Relaxed surfaces of Hf12O23 (Cm)

Miller indices refer to the conventional cell with roughly a = 11.3 Å, b = 12.0 Å, c = 7.9 Å, beta = 110.6°. A slab's termination, or an adsorbate's site, needn't be the most stable one. Unless it was free, the lattice is the bulk crystal's, which may come from another functional.

A (001) slab (24 Hf and 46 O atoms), relaxed in r2SCAN with the first 29 atoms held:
70
Lattice="8.225 0 0 -0.4733 8.2114 0 0 0 28.6021" pbc="T T F"
Hf 2.175 2.304 12.01
Hf 7.498 5.044 11.986
Hf 4.604 7.776 11.986
O 6.37 6.748 12.148
O 3.936 1.277 12.19
O 1.048 4.003 12.19
O 6.443 1.014 12.726
O 0.642 6.491 12.726
O 3.534 3.743 12.783
Hf 0 0 12.913
Hf 5.321 2.731 12.918
Hf 2.42 5.47 12.918
O 6.676 4.203 13.665
O 3.812 6.907 13.665
O 7.625 8.078 14.938
O 5.201 2.567 14.957
O 2.263 5.34 14.957
Hf 1.231 1.304 15.683
Hf 6.548 4.038 15.704
Hf 3.655 6.77 15.704
O 3.001 0.282 15.856
O 0.109 3.012 15.856
O 5.43 5.751 15.896
O 2.605 2.759 16.404
O 5.5 0.01 16.461
O -0.307 5.492 16.461
Hf 4.37 1.724 16.628
Hf 1.469 4.462 16.628
Hf 6.812 7.216 16.644
O 7.177 4.704 7.539
O 4.283 7.436 7.539
O 1.851 1.96 7.553
O 4.942 2.333 8.173
O 2.045 5.068 8.173
O 7.37 7.807 8.18
Hf 5.981 0.528 8.318
Hf 3.08 3.263 8.335
Hf 0.183 6.002 8.318
O 7.402 2.029 9.019
O 4.499 4.766 9.012
O 1.6 7.506 9.019
Hf 0.982 1.041 9.092
Hf 6.306 3.775 9.077
Hf 3.406 6.513 9.077
O 2.377 2.518 9.984
O 7.722 5.256 9.967
O 4.803 8.012 9.967
O 0.834 0.883 11.242
O 6.14 3.608 11.196
O 3.249 6.338 11.196
O 0.395 0.419 17.394
O 5.725 3.156 17.422
O 2.821 5.898 17.422
O 4.143 1.515 18.654
O 1.274 4.223 18.654
O 6.607 6.999 18.67
Hf 0.309 0.327 19.493
Hf 5.567 2.995 19.545
Hf 2.67 5.731 19.545
O 7.386 2.013 19.617
O 4.46 4.725 19.626
O 1.584 7.49 19.617
Hf 3.478 0.771 20.32
Hf 0.57 3.516 20.32
Hf 5.898 6.247 20.251
O 6.93 4.459 20.426
O 4.053 7.175 20.426
O 1.606 1.701 20.516
O 4.705 2.076 21.086
O 1.802 4.816 21.086

A (010) slab (24 Hf and 46 O atoms), relaxed in r2SCAN:
70
Lattice="7.9454 0 0 3.9724 10.5705 0 0 0 25.0205" pbc="T T F"
O 3.976 8.39 7.342
O 7.942 8.39 7.333
O 5.959 10.098 7.313
O 9.931 10.129 7.332
O 7.998 1.971 7.547
O 5.956 5.942 7.547
O 9.935 5.972 7.549
O 3.92 1.972 7.552
Hf 3.963 0.035 7.658
Hf 7.956 0.035 7.659
Hf 5.96 7.877 7.659
Hf 9.931 7.902 7.663
Hf 3.95 2.626 9.419
Hf 7.97 2.628 9.414
Hf 1.986 5.279 9.411
Hf 5.959 5.255 9.412
O 5.959 3.16 9.452
O 3.946 4.726 9.468
O 7.971 4.728 9.463
O 3.945 0.348 9.568
O 7.974 0.354 9.569
O 5.968 7.566 9.567
O 9.922 7.626 9.569
O 3.941 2.088 11.447
O 7.98 2.097 11.441
O 5.961 5.823 11.441
O 9.931 5.848 11.443
Hf 5.956 7.931 11.601
Hf 9.936 7.943 11.602
O 3.975 8.436 11.594
O 7.944 8.429 11.634
O 5.959 10.057 11.63
O 9.933 10.077 11.613
Hf 3.978 10.565 11.611
Hf 7.941 10.556 11.61
Hf 3.97 2.646 13.419
Hf 7.95 2.658 13.418
O 5.958 3.144 13.387
O 1.989 3.151 13.427
O 3.973 4.772 13.391
O 7.947 4.791 13.407
Hf 1.992 5.28 13.409
Hf 5.955 5.271 13.411
O 3.974 0.538 13.58
O 7.945 0.563 13.577
O 5.927 7.373 13.573
O 9.966 7.383 13.58
O 3.982 2.281 15.454
O 7.935 2.341 15.452
O 5.931 5.633 15.452
O 9.961 5.639 15.452
Hf 5.936 7.912 15.601
Hf 9.956 7.913 15.606
O 7.945 8.445 15.569
O 5.933 10.012 15.553
O 9.958 10.013 15.558
Hf 7.946 10.541 15.608
Hf 3.973 10.565 15.609
Hf 3.973 2.592 17.361
Hf 7.944 2.617 17.357
Hf 5.949 5.321 17.363
Hf 9.942 5.321 17.361
O 3.969 0.656 17.473
O 7.949 0.686 17.471
O 5.906 7.257 17.469
O 9.984 7.256 17.474
O 1.99 3.104 17.678
O 5.956 3.105 17.688
O 3.973 4.812 17.708
O 7.945 4.843 17.688

A (001) slab (24 Hf and 46 O atoms), relaxed in r2SCAN with the first 30 atoms held:
70
Lattice="8.225 0 0 -0.4733 8.2114 0 0 0 28.5901" pbc="T T F"
Hf 1.231 1.304 11.952
Hf 6.548 4.038 11.973
Hf 3.655 6.77 11.973
O 3.001 0.282 12.125
O 0.109 3.012 12.125
O 5.43 5.751 12.165
O 5.5 0.01 12.73
O 2.605 2.759 12.673
O -0.307 5.492 12.73
Hf 4.37 1.724 12.897
Hf 1.469 4.462 12.897
Hf 6.812 7.216 12.913
O 0.412 0.436 13.651
O 5.748 3.167 13.653
O 2.831 5.92 13.653
O 4.197 1.563 14.938
O 1.319 4.28 14.938
O 6.652 7.047 14.975
Hf 0.257 0.272 15.717
Hf 5.579 3.012 15.693
Hf 2.686 5.743 15.693
O 7.355 1.971 15.896
O 4.451 4.715 15.855
O 1.544 7.456 15.896
O 6.948 4.458 16.433
O 4.051 7.193 16.433
O 1.615 1.711 16.49
Hf 3.403 0.698 16.625
Hf 0.501 3.437 16.625
Hf 5.833 6.179 16.62
O 6.193 3.57 7.541
O 3.208 6.389 7.541
O 0.873 0.925 7.798
O 6.339 6.715 8.112
O 3.907 1.266 8.28
O 1.039 3.974 8.28
Hf 7.403 4.907 8.291
Hf 4.473 7.673 8.291
Hf 2.087 2.211 8.554
O 6.353 0.924 9.041
O 0.557 6.395 9.041
Hf 5.304 2.699 9.098
O 3.52 3.729 9.105
Hf 2.39 5.451 9.098
Hf 7.644 8.098 9.127
O 6.681 4.256 9.956
O 3.864 6.915 9.956
O 5.223 2.57 11.21
O 2.265 5.362 11.21
O 7.634 8.087 11.185
O 4.746 2.139 17.412
O 1.863 4.861 17.412
O 3.209 0.462 18.642
O 0.276 3.23 18.642
O 5.662 5.997 18.63
Hf 4.595 1.959 19.534
Hf 1.691 4.7 19.534
O 6.4 0.96 19.611
O 3.494 3.701 19.607
O 0.59 6.445 19.611
Hf 7.016 7.432 19.591
Hf 7.819 2.475 20.288
Hf 4.918 5.21 20.256
Hf 2.021 7.949 20.288
O 0.638 0.676 20.442
O 5.958 3.411 20.414
O 3.062 6.145 20.414
O 3.719 1.037 21.073
O 0.821 3.772 21.073
O 6.127 6.491 21.101

A (130) slab (36 Hf and 69 O atoms), relaxed in r2SCAN with the first 35 atoms held:
105
Lattice="7.9454 0 0 -1.9867 16.9463 0 0 0 24.9198" pbc="T T F"
O -0.008 2.015 11.234
O 3.982 1.981 11.247
O 2.018 7.65 11.231
O 5.93 7.64 11.237
O -0.029 13.292 11.247
O 4.004 13.304 11.245
Hf 0 0 11.994
Hf 5.953 5.647 11.995
Hf 1.993 5.654 11.993
Hf -0.006 11.295 11.994
Hf 3.98 11.302 11.991
Hf 1.987 16.917 12.005
O 0.001 5.176 12.157
O 3.972 5.169 12.203
O 1.987 10.835 12.184
O 5.959 10.799 12.154
O -0.027 16.441 12.184
O 3.998 16.443 12.184
O 1.988 3.647 12.723
O -0.001 9.295 12.737
O 1.985 14.95 12.747
O 5.958 3.654 12.759
O 3.974 9.313 12.768
Hf 0.003 3.177 12.922
Hf 3.97 3.165 12.927
Hf 1.99 8.829 12.929
Hf 5.956 8.817 12.934
Hf -0.025 14.464 12.93
Hf 3.998 14.468 12.929
O -0.004 1.19 13.674
O 3.976 1.166 13.679
O 1.982 6.84 13.677
O 5.962 6.819 13.689
O -0.054 12.474 13.681
O 4.026 12.481 13.678
O 3.971 11.82 7.545
O 0.002 0.527 7.557
O 3.971 0.52 7.568
O 2.005 6.187 7.564
O 5.94 6.189 7.566
O 0.002 11.8 7.561
O 3.972 3.754 8.146
O 0.001 3.782 8.175
O 2.01 9.396 8.199
O 5.935 9.399 8.206
O 0.001 15.059 8.168
O 3.973 15.066 8.172
Hf 1.996 4.38 8.317
Hf 5.95 4.379 8.315
Hf 0.001 10.002 8.336
Hf 3.972 10.022 8.317
Hf 1.986 15.667 8.324
Hf 5.96 15.677 8.321
O 5.957 2.323 9.043
O 5.96 13.604 9.022
Hf 0 1.794 9.107
Hf 3.973 1.783 9.112
O 1.988 2.324 9.051
Hf 1.998 7.432 9.112
Hf 5.948 7.431 9.115
O 0 7.973 9.058
Hf -0.003 13.074 9.098
Hf 3.976 13.078 9.097
O 1.986 13.607 9.053
O 2.034 5.385 9.972
O 5.912 5.379 9.973
O 0.008 11.027 9.974
O 3.965 11.048 9.966
O 1.983 16.669 9.983
O 5.962 16.691 9.972
O 1.978 9.111 14.943
O -0.017 14.731 14.944
O 3.988 14.74 14.944
O 0.002 3.448 14.952
O 3.971 3.432 14.953
O 5.967 9.082 14.957
Hf 0.006 1.385 15.81
Hf 3.966 1.38 15.818
Hf 1.986 7.041 15.806
Hf 5.959 7.019 15.833
Hf -0.005 12.681 15.817
Hf 3.977 12.684 15.815
O 1.986 0.837 15.852
O 5.96 0.865 15.886
O 0.022 6.485 15.911
O 3.95 6.482 15.903
O 5.958 12.146 15.898
O 1.987 12.155 15.857
Hf -0.002 4.435 16.602
Hf 3.976 4.433 16.598
Hf 1.986 10.099 16.606
Hf 5.959 10.089 16.612
Hf -0.004 15.74 16.601
Hf 3.976 15.746 16.602
O 5.958 5.06 16.752
O 0 10.703 16.763
O 3.973 10.704 16.757
O 1.985 16.349 16.752
O 5.959 16.357 16.766
O 0.042 2.644 17.362
O 3.931 2.644 17.366
O 1.991 8.297 17.355
O 5.954 8.283 17.368
O 0.004 13.942 17.362
O 3.969 13.947 17.36
